Relaxed structures from a DFT study of Zn on Ga's site at the Ga core of the 30° Shockley partial in GaAs (F-43m)

They can include metastable forms and reference structures, such as a clean host or a free molecule. Learned potentials proposed many of the starting structures, and made any amorphous part.

The defect in the dipole's cell (As288Ga287Zn, net moment 1 μB), relaxed in r2SCAN:
576
Lattice="21.4436 -19.6645 0.9696 20.3312 19.6645 -0.8532 0 0 16.0337" pbc="T T T"
As 12.493 9.4 -0.358
Ga 28.726 10.225 -0.287
As 17.196 6.13 -0.185
Ga 26.454 6.947 -0.192
As 19.488 9.395 -0.166
As 26.427 9.394 -0.205
Ga 14.825 10.212 -0.239
Ga 21.804 10.209 -0.157
As 14.85 12.676 -0.218
Ga 24.116 13.481 -0.15
As 21.914 2.852 -0.064
Ga 17.261 3.678 -0.118
Ga 24.213 3.673 -0.082
As 24.152 6.124 -0.145
Ga 19.514 6.941 -0.149
As 21.805 12.663 -0.127
Ga 17.182 13.487 -0.142
As 17.241 15.944 -0.065
As 24.136 15.933 -0.079
Ga 15.217 0.407 0.045
Ga 19.572 16.778 -0.031
As 12.969 -0.461 0.112
Ga 22.04 0.4 0.052
Ga 12.991 -2.921 0.276
Ga 26.845 -2.871 0.258
As 29.289 -6.947 0.411
As 31.634 -3.603 0.42
Ga 10.735 -6.304 0.465
Ga 31.617 -6.085 0.507
As 10.759 -3.897 0.47
As 8.396 -7.008 0.596
Ga 6.104 -2.901 0.724
Ga 33.991 -2.805 0.842
As 6.137 -0.429 0.881
Ga 3.898 0.44 0.965
As 41.184 -0.421 1.084
Ga 38.898 0.418 1.129
As 34.139 -0.354 1.218
As 4.22 2.883 1.202
Ga 6.587 3.677 1.277
As 6.637 6.138 1.373
Ga 34.484 3.753 1.489
As 34.528 6.193 1.53
Ga 8.983 6.923 1.556
Ga 11.327 10.244 1.62
As 11.429 2.805 1.676
As 32.181 3.008 1.678
As 13.69 6.125 1.72
Ga 29.896 7.023 1.691
As 29.89 9.453 1.703
As 9.583 -0.625 1.769
Ga 13.745 3.667 1.795
As 27.617 6.144 1.806
Ga 16.016 6.942 1.803
As 16 9.399 1.778
As 22.962 9.393 1.844
Ga 18.325 10.212 1.835
Ga 25.271 10.21 1.809
As 25.265 12.658 1.836
As 18.439 2.857 1.912
As 25.377 2.858 1.93
Ga 20.746 3.673 1.928
Ga 27.669 3.69 1.872
As 20.682 6.125 1.865
Ga 22.992 6.941 1.859
As 18.339 12.669 1.864
Ga 20.659 13.488 1.887
As 30.025 -0.411 2.007
Ga 11.775 0.388 2.047
As 20.705 15.943 1.963
Ga 23.023 16.776 1.952
As 16.306 -0.417 2.095
As 23.204 -0.422 2.074
Ga 18.596 0.408 2.065
Ga 25.491 0.406 2.054
As 18.722 -16.786 2.191
Ga 21.039 -15.955 2.166
As 21.105 -13.501 2.246
As 21.042 -3.687 2.196
Ga 16.418 -2.869 2.21
Ga 23.35 -2.874 2.204
Ga 16.5 -12.663 2.304
Ga 23.427 -12.685 2.261
As 16.504 -10.216 2.331
As 23.448 -10.229 2.29
Ga 18.813 -9.403 2.288
Ga 25.774 -9.419 2.338
As 18.79 -6.952 2.273
As 25.764 -6.961 2.313
Ga 14.165 -6.157 2.342
Ga 21.101 -6.139 2.26
As 14.128 -3.707 2.292
As 28.045 -3.686 2.301
Ga 30.361 -2.829 2.342
Ga 28.088 -6.144 2.387
Ga 9.564 -3.013 2.405
Ga 32.157 0.662 2.359
As 30.448 -10.264 2.486
Ga 11.881 -9.438 2.461
As 11.873 -7.005 2.484
As 32.791 -6.942 2.542
Ga 7.24 -6.196 2.618
Ga 35.132 -6.154 2.745
As 7.254 -3.754 2.674
As 35.187 -3.693 2.819
Ga 7.494 0.401 2.774
Ga 37.543 -2.89 2.919
As 2.811 -0.424 2.963
Ga 0.536 0.422 3.011
As 37.776 -0.435 3.121
Ga 35.499 0.377 3.183
As 7.802 2.82 3.268
As 35.617 2.861 3.439
Ga 10.179 3.585 3.608
As 10.164 6.071 3.589
Ga 33.38 7.003 3.553
As 12.495 9.401 3.649
Ga 31.081 3.859 3.695
As 31.051 6.272 3.685
Ga 12.493 6.925 3.699
Ga 28.733 10.243 3.726
As 14.936 2.853 3.842
As 17.193 6.127 3.825
Ga 26.459 6.958 3.813
As 19.49 9.397 3.842
As 26.432 9.407 3.805
Ga 14.827 10.213 3.77
As 14.849 12.677 3.79
As 21.918 2.855 3.947
As 28.842 2.868 3.861
Ga 17.255 3.673 3.894
Ga 24.217 3.677 3.925
As 24.157 6.129 3.866
Ga 19.512 6.942 3.86
Ga 21.807 10.215 3.852
As 21.816 12.67 3.881
Ga 17.181 13.485 3.871
Ga 24.131 13.493 3.858
As 24.177 15.949 3.925
Ga 28.915 0.391 4.031
As 17.238 15.942 3.952
Ga 19.568 16.774 3.984
As 12.793 -0.438 4.133
As 19.766 -0.415 4.078
As 26.634 -0.421 4.088
Ga 15.093 0.406 4.064
Ga 22.057 0.405 4.069
As 22.183 -16.782 4.16
Ga 17.58 -15.956 4.214
Ga 24.517 -15.955 4.182
As 17.578 -3.687 4.219
As 24.53 -3.693 4.231
Ga 19.878 -2.867 4.191
As 17.642 -13.499 4.289
As 24.586 -13.499 4.267
Ga 19.954 -12.679 4.259
Ga 26.921 -12.692 4.337
As 19.968 -10.224 4.289
Ga 15.351 -9.402 4.346
Ga 22.285 -9.41 4.291
As 15.329 -6.957 4.338
As 22.267 -6.956 4.274
Ga 17.632 -6.137 4.278
Ga 24.586 -6.147 4.302
Ga 12.948 -2.888 4.281
Ga 26.844 -2.868 4.269
As 13.051 -10.23 4.437
As 26.951 -10.228 4.355
As 29.297 -6.94 4.414
As 31.657 -3.588 4.411
Ga 29.286 -9.416 4.464
Ga 10.687 -6.15 4.473
Ga 31.626 -6.076 4.506
As 10.655 -3.691 4.475
As 8.389 -6.981 4.61
Ga 6.167 -2.895 4.728
Ga 34.04 -2.854 4.828
As 6.375 -0.433 4.826
Ga 4.065 0.413 4.929
Ga 32.258 0.658 4.856
As 41.165 -0.425 5.112
As 34.385 -0.432 5.215
Ga 38.889 0.42 5.162
As 4.247 2.87 5.2
Ga 6.605 3.662 5.273
As 6.649 6.129 5.369
Ga 34.518 3.77 5.46
As 34.541 6.205 5.532
As 32.238 2.984 5.638
Ga 8.99 6.918 5.56
Ga 11.328 10.245 5.626
As 11.401 2.799 5.692
As 13.683 6.117 5.732
Ga 29.9 7.022 5.71
As 29.891 9.455 5.719
Ga 13.727 3.654 5.81
Ga 27.67 3.694 5.842
As 27.618 6.147 5.812
Ga 16.011 6.938 5.812
As 16 9.397 5.786
Ga 18.325 10.211 5.843
Ga 25.268 10.21 5.819
As 18.437 2.858 5.92
As 25.381 2.859 5.938
Ga 20.744 3.674 5.936
As 20.68 6.126 5.873
Ga 22.99 6.942 5.866
As 22.96 9.393 5.854
As 18.343 12.668 5.873
As 25.262 12.657 5.851
Ga 20.664 13.49 5.894
As 30.264 -0.345 5.999
As 20.719 15.946 5.968
Ga 23.04 16.783 5.952
As 16.296 -0.416 6.068
As 23.212 -0.419 6.099
Ga 11.599 0.373 6.127
Ga 18.585 0.408 6.054
Ga 25.504 0.408 6.08
As 18.724 -16.783 6.199
Ga 21.042 -15.953 6.176
As 21.045 -3.683 6.211
Ga 16.403 -2.867 6.208
Ga 23.355 -2.87 6.217
As 21.107 -13.498 6.254
Ga 16.513 -12.655 6.308
Ga 23.429 -12.678 6.27
As 16.508 -10.208 6.342
As 23.454 -10.221 6.298
Ga 18.817 -9.397 6.299
Ga 25.781 -9.41 6.347
As 18.791 -6.947 6.286
As 25.778 -6.95 6.32
Ga 14.158 -6.147 6.341
Ga 21.103 -6.135 6.272
As 14.111 -3.698 6.284
As 28.077 -3.663 6.3
Ga 30.398 -2.788 6.328
Ga 11.877 -9.425 6.441
As 11.862 -6.988 6.443
Ga 28.106 -6.128 6.39
As 30.451 -10.267 6.492
As 32.791 -6.941 6.547
Ga 7.233 -6.191 6.64
Ga 9.533 -2.964 6.563
As 7.238 -3.756 6.716
Ga 35.134 -6.167 6.76
As 35.189 -3.707 6.839
Ga 37.54 -2.889 6.937
As 2.87 -0.416 6.921
Ga 7.406 0.405 6.931
As 9.577 -0.6 7.035
Ga 0.582 0.421 6.99
As 37.757 -0.428 7.163
Ga 35.498 0.456 7.21
As 7.767 2.836 7.295
As 35.625 2.906 7.441
Ga 10.155 3.581 7.623
As 10.158 6.069 7.602
Ga 33.382 7.014 7.552
Ga 31.08 3.769 7.652
As 31.076 6.208 7.681
Ga 12.487 6.925 7.707
As 12.494 9.401 7.658
Ga 28.725 10.238 7.737
As 14.94 2.846 7.85
As 17.193 6.131 7.834
Ga 26.454 6.949 7.82
As 26.427 9.397 7.813
Ga 14.828 10.208 7.78
As 14.854 12.671 7.802
As 28.825 2.895 7.864
Ga 17.249 3.677 7.901
Ga 24.214 3.676 7.931
As 24.151 6.127 7.874
Ga 19.511 6.943 7.869
As 19.488 9.397 7.852
Ga 21.804 10.214 7.861
As 21.809 12.668 7.892
Ga 17.186 13.485 7.879
Ga 24.121 13.491 7.868
As 24.155 15.943 7.94
Ga 29.028 0.454 7.972
As 21.913 2.854 7.954
As 17.249 15.944 7.961
Ga 19.583 16.777 7.991
As 12.898 -0.434 8.115
As 19.733 -0.413 8.088
As 26.734 -0.411 8.078
Ga 15.158 0.398 8.069
Ga 22.034 0.402 8.079
As 22.195 -16.783 8.164
Ga 24.53 -15.96 8.182
Ga 17.604 -15.946 8.225
As 17.56 -3.68 8.226
As 24.552 -3.681 8.237
Ga 19.864 -2.864 8.198
As 17.649 -13.492 8.297
As 24.592 -13.503 8.268
Ga 19.962 -12.675 8.268
Ga 26.928 -12.703 8.338
As 19.975 -10.22 8.297
Ga 22.292 -9.405 8.299
As 15.313 -6.949 8.345
As 22.278 -6.949 8.281
Ga 17.62 -6.131 8.286
Ga 24.599 -6.138 8.308
Ga 12.951 -2.888 8.291
Ga 26.875 -2.864 8.271
As 13.033 -10.208 8.441
As 26.953 -10.235 8.36
Ga 15.342 -9.397 8.353
As 29.294 -6.944 8.423
As 31.637 -3.603 8.417
Ga 29.286 -9.421 8.47
Ga 10.726 -6.25 8.488
Ga 31.623 -6.092 8.517
As 10.716 -3.844 8.493
As 8.396 -6.995 8.619
Ga 6.125 -2.87 8.746
Ga 34 -2.89 8.832
As 6.209 -0.407 8.914
Ga 3.954 0.424 8.978
As 41.212 -0.423 9.112
As 34.291 -0.426 9.168
Ga 38.93 0.421 9.167
As 4.226 2.877 9.219
Ga 6.59 3.671 9.29
As 6.64 6.134 9.388
Ga 34.548 3.778 9.482
As 34.538 6.21 9.536
Ga 32.225 0.667 9.627
Ga 8.985 6.917 9.57
Ga 11.326 10.241 9.636
As 11.415 2.794 9.699
As 32.227 3.049 9.691
As 13.685 6.122 9.738
Ga 29.91 7 9.701
As 29.895 9.438 9.717
Ga 13.727 3.661 9.811
As 27.621 6.145 9.819
Ga 16.011 6.94 9.822
As 15.998 9.399 9.799
Ga 25.268 10.209 9.826
As 9.51 -0.608 9.947
As 18.43 2.856 9.928
As 25.381 2.857 9.941
Ga 20.739 3.672 9.943
Ga 27.665 3.695 9.874
As 20.677 6.124 9.882
Ga 22.987 6.941 9.876
As 22.959 9.392 9.862
Ga 18.323 10.212 9.853
As 18.339 12.669 9.885
As 25.263 12.657 9.855
Ga 20.66 13.489 9.906
As 20.712 15.945 9.986
Ga 23.032 16.779 9.97
As 16.27 -0.415 10.118
As 23.236 -0.418 10.082
As 30.141 -0.404 10.088
Ga 11.695 0.365 10.094
Ga 18.566 0.406 10.083
Ga 25.538 0.407 10.061
As 18.734 -16.782 10.212
Ga 21.052 -15.954 10.184
As 21.048 -3.682 10.209
Ga 16.397 -2.865 10.228
Ga 23.36 -2.869 10.217
As 21.112 -13.499 10.262
Ga 16.515 -12.655 10.316
Ga 23.435 -12.683 10.276
As 16.508 -10.209 10.343
As 23.456 -10.225 10.305
Ga 18.818 -9.397 10.302
As 25.776 -6.953 10.328
As 18.793 -6.947 10.286
Ga 21.105 -6.134 10.274
As 14.103 -3.693 10.305
As 28.075 -3.672 10.318
Ga 25.782 -9.414 10.352
Ga 14.152 -6.143 10.36
Ga 28.104 -6.137 10.403
Ga 30.416 -2.861 10.381
As 30.448 -10.268 10.502
Ga 11.877 -9.426 10.475
As 11.859 -6.988 10.502
Ga 9.546 -2.959 10.474
As 32.788 -6.944 10.561
Ga 7.234 -6.189 10.638
As 7.249 -3.753 10.702
Ga 35.13 -6.166 10.765
As 35.179 -3.704 10.844
Ga 37.531 -2.889 10.936
Ga 7.524 0.396 10.905
As 2.836 -0.421 10.982
Ga 0.554 0.42 11.039
As 37.73 -0.424 11.134
Ga 35.465 0.454 11.233
As 7.781 2.834 11.301
As 35.616 2.909 11.471
Ga 10.157 3.579 11.62
As 10.162 6.068 11.611
Ga 33.386 6.995 11.57
As 31.066 6.227 11.693
Ga 12.489 6.923 11.715
As 12.493 9.4 11.668
Ga 28.735 10.231 11.738
Ga 31.052 3.803 11.751
As 17.188 6.123 11.842
Ga 26.458 6.955 11.829
As 26.431 9.403 11.819
Ga 14.823 10.216 11.79
As 14.843 12.682 11.816
As 14.925 2.846 11.858
As 28.811 2.882 11.886
Ga 17.246 3.668 11.911
Ga 24.214 3.676 11.938
As 24.156 6.128 11.878
Ga 19.507 6.938 11.878
As 19.487 9.394 11.86
Ga 21.804 10.212 11.869
As 21.813 12.667 11.899
Ga 17.175 13.49 11.888
Ga 24.127 13.49 11.875
As 24.172 15.946 11.949
As 21.916 2.854 11.956
As 17.226 15.949 11.972
Ga 19.559 16.777 11.999
As 19.767 -0.417 12.078
As 26.684 -0.421 12.094
Ga 15.063 0.399 12.104
Ga 22.059 0.403 12.067
Ga 28.965 0.437 12.103
As 22.186 -16.783 12.182
Ga 24.52 -15.957 12.196
Ga 17.598 -15.947 12.236
As 17.576 -3.689 12.227
As 24.54 -3.689 12.243
Ga 19.877 -2.868 12.201
As 12.75 -0.437 12.195
As 17.646 -13.492 12.307
As 24.586 -13.501 12.283
Ga 19.96 -12.676 12.274
Ga 26.921 -12.694 12.349
As 19.971 -10.221 12.304
Ga 22.288 -9.408 12.305
As 15.327 -6.96 12.346
As 22.271 -6.953 12.287
Ga 17.631 -6.139 12.291
Ga 24.592 -6.145 12.316
Ga 12.938 -2.884 12.311
Ga 26.86 -2.874 12.288
As 13.049 -10.238 12.444
As 26.949 -10.231 12.371
Ga 15.35 -9.406 12.359
As 29.292 -6.946 12.436
Ga 29.284 -9.421 12.48
Ga 10.682 -6.15 12.51
Ga 31.621 -6.092 12.533
As 10.646 -3.69 12.526
As 31.65 -3.608 12.459
As 8.388 -6.992 12.623
Ga 6.16 -2.902 12.747
Ga 34.025 -2.849 12.847
As 6.342 -0.438 12.896
Ga 4.046 0.416 12.977
As 41.134 -0.421 13.124
As 34.252 -0.412 13.158
Ga 38.844 0.418 13.188
As 4.24 2.875 13.222
Ga 6.593 3.681 13.289
As 6.642 6.141 13.392
Ga 34.502 3.791 13.511
As 34.541 6.219 13.558
Ga 8.986 6.922 13.575
Ga 11.326 10.244 13.646
Zn 32.2 0.655 13.667
As 11.381 2.779 13.721
As 32.221 3.022 13.704
As 13.675 6.107 13.75
Ga 29.907 7.001 13.724
As 29.894 9.436 13.726
Ga 13.719 3.64 13.826
As 27.616 6.148 13.827
Ga 16.005 6.931 13.829
As 15.995 9.392 13.804
Ga 25.268 10.203 13.834
As 18.44 2.855 13.933
Ga 20.747 3.672 13.949
Ga 27.651 3.7 13.891
As 20.681 6.124 13.888
Ga 22.991 6.938 13.882
As 22.959 9.389 13.869
Ga 18.32 10.208 13.859
As 25.258 12.65 13.867
As 18.337 12.666 13.887
Ga 20.658 13.487 13.909
As 25.368 2.855 13.95
As 20.707 15.943 13.983
Ga 23.025 16.78 13.967
As 16.316 -0.424 14.075
As 23.205 -0.423 14.093
As 30.139 -0.408 14.113
Ga 18.602 0.406 14.061
Ga 25.493 0.402 14.075
As 18.715 -16.786 14.225
Ga 21.036 -15.956 14.195
As 21.044 -3.686 14.22
Ga 16.415 -2.875 14.224
Ga 23.353 -2.874 14.227
As 21.102 -13.501 14.272
Ga 16.514 -12.651 14.329
Ga 23.424 -12.682 14.286
As 23.447 -10.227 14.314
Ga 18.818 -9.398 14.314
As 25.765 -6.962 14.338
As 18.792 -6.949 14.299
Ga 21.103 -6.138 14.285
As 14.125 -3.712 14.292
As 28.053 -3.691 14.329
Ga 11.622 0.37 14.255
As 16.509 -10.207 14.356
Ga 25.774 -9.42 14.364
Ga 14.166 -6.161 14.357
Ga 28.09 -6.148 14.413
Ga 30.371 -2.837 14.385
As 30.448 -10.265 14.511
Ga 11.882 -9.448 14.457
As 11.874 -7.014 14.455
As 32.786 -6.944 14.573
Ga 9.529 -3.012 14.633
Ga 7.231 -6.21 14.652
As 7.227 -3.773 14.735
Ga 35.122 -6.147 14.783
As 35.163 -3.683 14.874
As 2.832 -0.417 14.944
Ga 37.515 -2.879 14.954
Ga 0.55 0.421 15.004
Ga 7.339 0.425 14.985
As 37.665 -0.415 15.177
Ga 35.364 0.44 15.245
As 9.514 -0.619 15.26
As 7.756 2.847 15.312
As 35.594 2.897 15.479
Ga 10.15 3.592 15.644
As 10.154 6.075 15.621
Ga 33.372 7.006 15.585
Ga 31.06 3.784 15.717
As 31.059 6.219 15.716
Ga 12.487 6.924 15.724
As 14.95 2.848 15.864
As 28.805 2.885 15.887
Ga 28.909 0.434 16.025
As 19.744 -0.417 16.096
As 26.64 -0.422 16.098
As 22.186 -16.784 16.183
Ga 17.575 -15.954 16.247
Ga 24.519 -15.956 16.198
As 17.571 -3.687 16.24
Ga 19.873 -2.868 16.212
As 17.638 -13.498 16.319
As 24.585 -13.501 16.287
Ga 19.952 -12.681 16.286
As 19.968 -10.226 16.314
Ga 22.285 -9.412 16.316
As 22.268 -6.957 16.298
Ga 17.627 -6.138 16.303
Ga 24.586 -6.148 16.326
As 24.53 -3.693 16.254
Ga 26.921 -12.698 16.358
As 26.948 -10.234 16.38
Ga 15.344 -9.406 16.372
As 15.322 -6.959 16.361
As 13.035 -10.219 16.461
Ga 29.281 -9.421 16.489
